Relaxed structures from a DFT study of MoF3 adsorbed on Mo(110)

They can include metastable forms and reference structures, such as a clean host or a free molecule. Learned potentials proposed many of the starting structures, and made any amorphous part.

A slab (F3Mo65), relaxed in rev-vdW-DF2 with the first 32 atoms held:
68
Lattice="10.9074 0 0 -3.6358 10.2836 0 0 0 22.5" pbc="T T F"
Mo 0 0 6
Mo 2.727 0 6
Mo 5.454 0 6
Mo 8.181 0 6
Mo -0.909 2.571 6
Mo 1.818 2.571 6
Mo 4.545 2.571 6
Mo 7.272 2.571 6
Mo -1.818 5.142 6
Mo 0.909 5.142 6
Mo 3.636 5.142 6
Mo 6.363 5.142 6
Mo -2.727 7.713 6
Mo 0 7.713 6
Mo 2.727 7.713 6
Mo 5.454 7.713 6
Mo 0.909 1.285 8.226
Mo 3.636 1.285 8.226
Mo 6.363 1.285 8.226
Mo 9.089 1.285 8.226
Mo 0 3.856 8.226
Mo 2.727 3.856 8.226
Mo 5.454 3.856 8.226
Mo 8.181 3.856 8.226
Mo -0.909 6.427 8.226
Mo 1.818 6.427 8.226
Mo 4.545 6.427 8.226
Mo 7.272 6.427 8.226
Mo -1.818 8.998 8.226
Mo 0.909 8.998 8.226
Mo 3.636 8.998 8.226
Mo 6.363 8.998 8.226
Mo 1.839 2.6 10.433
Mo 5.433 7.683 10.435
Mo 0.001 -0.001 10.455
Mo 2.719 0.01 10.468
Mo 5.454 0 10.46
Mo -0.896 2.566 10.468
Mo 4.551 2.567 10.465
Mo 7.288 2.559 10.474
Mo -1.818 5.141 10.46
Mo 0.904 5.146 10.465
Mo 3.636 5.141 10.471
Mo 6.368 5.137 10.465
Mo -0.015 7.723 10.473
Mo 2.721 7.716 10.465
Mo 8.169 7.715 10.467
Mo 4.553 10.273 10.467
Mo 0.941 1.328 12.616
Mo 3.67 1.291 12.605
Mo 6.363 1.281 12.594
Mo -0.005 3.889 12.605
Mo 2.728 3.856 12.584
Mo 5.456 3.854 12.604
Mo 8.184 3.857 12.594
Mo -0.912 6.424 12.594
Mo 1.817 6.427 12.604
Mo 4.545 6.425 12.585
Mo 7.277 6.393 12.604
Mo 0.911 9.001 12.595
Mo 3.602 8.991 12.604
Mo 6.332 8.953 12.612
Mo 9.089 1.283 12.727
Mo -1.817 8.995 12.727
Mo 0.013 0.004 14.574
F 9.251 1.164 14.819
F -1.969 9.106 14.82
F 0.045 0.045 16.478

A slab (F3Mo65), relaxed in rev-vdW-DF2 with the first 32 atoms held:
68
Lattice="10.9074 0 0 -3.6358 10.2836 0 0 0 22.5" pbc="T T F"
Mo 0 0 6
Mo 2.727 0 6
Mo 5.454 0 6
Mo 8.181 0 6
Mo -0.909 2.571 6
Mo 1.818 2.571 6
Mo 4.545 2.571 6
Mo 7.272 2.571 6
Mo -1.818 5.142 6
Mo 0.909 5.142 6
Mo 3.636 5.142 6
Mo 6.363 5.142 6
Mo -2.727 7.713 6
Mo 0 7.713 6
Mo 2.727 7.713 6
Mo 5.454 7.713 6
Mo 0.909 1.285 8.226
Mo 3.636 1.285 8.226
Mo 6.363 1.285 8.226
Mo 9.089 1.285 8.226
Mo 0 3.856 8.226
Mo 2.727 3.856 8.226
Mo 5.454 3.856 8.226
Mo 8.181 3.856 8.226
Mo -0.909 6.427 8.226
Mo 1.818 6.427 8.226
Mo 4.545 6.427 8.226
Mo 7.272 6.427 8.226
Mo -1.818 8.998 8.226
Mo 0.909 8.998 8.226
Mo 3.636 8.998 8.226
Mo 6.363 8.998 8.226
Mo 0.888 5.144 10.447
Mo 6.356 5.14 10.447
Mo 2.747 7.749 10.444
Mo 5.471 7.707 10.446
Mo 2.735 0.001 10.458
Mo 5.439 0.012 10.473
Mo 8.189 0.006 10.475
Mo 9.992 2.549 10.466
Mo 1.804 2.583 10.48
Mo 4.531 2.578 10.469
Mo 7.256 2.568 10.469
Mo 3.631 5.144 10.463
Mo 9.087 5.114 10.452
Mo -2.718 7.705 10.459
Mo 0.025 7.729 10.478
Mo -3.622 10.277 10.463
Mo 3.68 9.025 12.534
Mo 0.93 1.243 12.601
Mo 3.637 1.268 12.607
Mo 6.354 1.285 12.601
Mo 9.088 1.282 12.582
Mo 5.422 3.848 12.602
Mo 2.678 3.926 12.647
Mo 8.14 3.858 12.568
Mo 4.632 6.409 12.604
Mo 7.232 6.437 12.614
Mo 1.908 6.454 12.598
Mo -1.831 8.994 12.614
Mo 6.381 8.992 12.608
Mo 0.011 3.805 12.719
Mo -0.966 6.39 12.655
Mo 0.827 9.007 12.681
F 1.467 7.653 14.42
Mo 0.491 5.705 14.556
F -0.171 3.84 14.887
F -0.075 6.331 16.265

A slab (F3Mo65), relaxed in rev-vdW-DF2 with the first 32 atoms held:
68
Lattice="10.9074 0 0 -3.6358 10.2836 0 0 0 22.5" pbc="T T F"
Mo 0 0 6
Mo 2.727 0 6
Mo 5.454 0 6
Mo 8.181 0 6
Mo -0.909 2.571 6
Mo 1.818 2.571 6
Mo 4.545 2.571 6
Mo 7.272 2.571 6
Mo -1.818 5.142 6
Mo 0.909 5.142 6
Mo 3.636 5.142 6
Mo 6.363 5.142 6
Mo -2.727 7.713 6
Mo 0 7.713 6
Mo 2.727 7.713 6
Mo 5.454 7.713 6
Mo 0.909 1.285 8.226
Mo 3.636 1.285 8.226
Mo 6.363 1.285 8.226
Mo 9.089 1.285 8.226
Mo 0 3.856 8.226
Mo 2.727 3.856 8.226
Mo 5.454 3.856 8.226
Mo 8.181 3.856 8.226
Mo -0.909 6.427 8.226
Mo 1.818 6.427 8.226
Mo 4.545 6.427 8.226
Mo 7.272 6.427 8.226
Mo -1.818 8.998 8.226
Mo 0.909 8.998 8.226
Mo 3.636 8.998 8.226
Mo 6.363 8.998 8.226
Mo 4.516 2.53 10.419
Mo 6.374 5.158 10.43
Mo -2.708 7.739 10.448
Mo 8.18 0 10.46
Mo 10.9 0.009 10.46
Mo 1.807 2.579 10.464
Mo 7.26 2.576 10.471
Mo 9.985 2.585 10.467
Mo 0.909 5.141 10.46
Mo 3.645 5.133 10.471
Mo 9.069 5.159 10.482
Mo 0.011 7.709 10.46
Mo 2.745 7.705 10.467
Mo 5.477 7.699 10.482
Mo -0.916 10.274 10.468
Mo 1.829 10.276 10.464
Mo 0.9 1.299 12.601
Mo 3.644 1.296 12.574
Mo 6.369 1.26 12.621
Mo 9.087 1.29 12.589
Mo 5.398 3.777 12.582
Mo 0.001 3.862 12.598
Mo 2.701 3.853 12.621
Mo -0.866 6.438 12.594
Mo 1.823 6.426 12.589
Mo -1.802 9.021 12.568
Mo 0.925 8.994 12.602
Mo 3.641 9.001 12.599
Mo 6.359 9.041 12.594
Mo 8.19 3.843 12.706
Mo 4.53 6.432 12.707
Mo 7.327 6.506 12.7
Mo 6.235 4.964 14.515
F 7.464 6.685 14.812
F 7.914 3.907 14.866
F 4.681 6.194 14.869

A slab (F3Mo65), relaxed in rev-vdW-DF2 with the first 32 atoms held:
68
Lattice="10.9074 0 0 -3.6358 10.2836 0 0 0 22.5" pbc="T T F"
Mo 0 0 6
Mo 2.727 0 6
Mo 5.454 0 6
Mo 8.181 0 6
Mo -0.909 2.571 6
Mo 1.818 2.571 6
Mo 4.545 2.571 6
Mo 7.272 2.571 6
Mo -1.818 5.142 6
Mo 0.909 5.142 6
Mo 3.636 5.142 6
Mo 6.363 5.142 6
Mo -2.727 7.713 6
Mo 0 7.713 6
Mo 2.727 7.713 6
Mo 5.454 7.713 6
Mo 0.909 1.285 8.226
Mo 3.636 1.285 8.226
Mo 6.363 1.285 8.226
Mo 9.089 1.285 8.226
Mo 0 3.856 8.226
Mo 2.727 3.856 8.226
Mo 5.454 3.856 8.226
Mo 8.181 3.856 8.226
Mo -0.909 6.427 8.226
Mo 1.818 6.427 8.226
Mo 4.545 6.427 8.226
Mo 7.272 6.427 8.226
Mo -1.818 8.998 8.226
Mo 0.909 8.998 8.226
Mo 3.636 8.998 8.226
Mo 6.363 8.998 8.226
Mo 0.895 5.151 10.438
Mo 2.726 0.001 10.451
Mo 5.444 0.014 10.466
Mo 8.18 0 10.475
Mo 9.986 2.54 10.46
Mo 1.802 2.578 10.471
Mo 4.53 2.581 10.467
Mo 7.255 2.575 10.466
Mo 6.361 5.142 10.451
Mo 9.095 5.118 10.469
Mo 3.624 5.155 10.471
Mo -2.711 7.702 10.467
Mo 0.025 7.715 10.469
Mo 2.752 7.735 10.46
Mo 5.471 7.706 10.458
Mo -3.624 10.27 10.458
Mo 0.945 1.218 12.598
Mo 3.625 1.316 12.603
Mo 6.359 1.288 12.601
Mo 9.076 1.264 12.564
Mo 2.663 3.901 12.643
Mo 5.421 3.857 12.603
Mo 8.119 3.871 12.582
Mo 4.62 6.415 12.598
Mo 7.27 6.432 12.612
Mo -1.823 8.999 12.612
Mo 3.651 9.018 12.564
Mo 6.377 8.988 12.599
Mo 0.875 9.051 12.582
Mo -0.019 3.786 12.672
Mo -0.885 6.41 12.693
Mo 1.878 6.468 12.672
Mo 0.511 5.423 14.614
F -0.326 3.615 14.824
F 1.938 6.814 14.824
F -0.249 5.962 16.278

A slab (F3Mo65), relaxed in rev-vdW-DF2 with the first 32 atoms held:
68
Lattice="10.9074 0 0 -3.6358 10.2836 0 0 0 22.5" pbc="T T F"
Mo 0 0 6
Mo 2.727 0 6
Mo 5.454 0 6
Mo 8.181 0 6
Mo -0.909 2.571 6
Mo 1.818 2.571 6
Mo 4.545 2.571 6
Mo 7.272 2.571 6
Mo -1.818 5.142 6
Mo 0.909 5.142 6
Mo 3.636 5.142 6
Mo 6.363 5.142 6
Mo -2.727 7.713 6
Mo 0 7.713 6
Mo 2.727 7.713 6
Mo 5.454 7.713 6
Mo 0.909 1.285 8.226
Mo 3.636 1.285 8.226
Mo 6.363 1.285 8.226
Mo 9.089 1.285 8.226
Mo 0 3.856 8.226
Mo 2.727 3.856 8.226
Mo 5.454 3.856 8.226
Mo 8.181 3.856 8.226
Mo -0.909 6.427 8.226
Mo 1.818 6.427 8.226
Mo 4.545 6.427 8.226
Mo 7.272 6.427 8.226
Mo -1.818 8.998 8.226
Mo 0.909 8.998 8.226
Mo 3.636 8.998 8.226
Mo 6.363 8.998 8.226
Mo 1.855 2.594 10.449
Mo 7.29 2.577 10.443
Mo 7.261 10.244 10.42
Mo 5.462 0 10.468
Mo 8.177 0.003 10.453
Mo 4.556 2.579 10.457
Mo 9.99 2.581 10.451
Mo 0.921 5.136 10.484
Mo 3.636 5.145 10.459
Mo 6.366 5.149 10.468
Mo -1.814 5.152 10.456
Mo -2.72 7.708 10.462
Mo -0.012 7.717 10.48
Mo 2.726 7.704 10.459
Mo 5.444 7.702 10.463
Mo -0.929 10.282 10.501
Mo 0.795 1.311 12.557
Mo 6.443 1.258 12.636
Mo 9.003 1.29 12.62
Mo -0.073 3.884 12.588
Mo 5.439 3.865 12.561
Mo 8.182 3.856 12.608
Mo 1.824 6.425 12.605
Mo 4.534 6.415 12.61
Mo 7.296 6.428 12.597
Mo -0.923 6.465 12.617
Mo 0.997 8.941 12.611
Mo 3.702 8.93 12.61
Mo 6.372 8.996 12.56
Mo 3.7 1.294 12.655
Mo 2.719 3.804 12.755
Mo -1.78 9.047 12.777
F 5.006 0.394 14.147
Mo 2.074 1.386 14.496
F 2.315 3.374 14.891
F -1.673 9.678 14.908
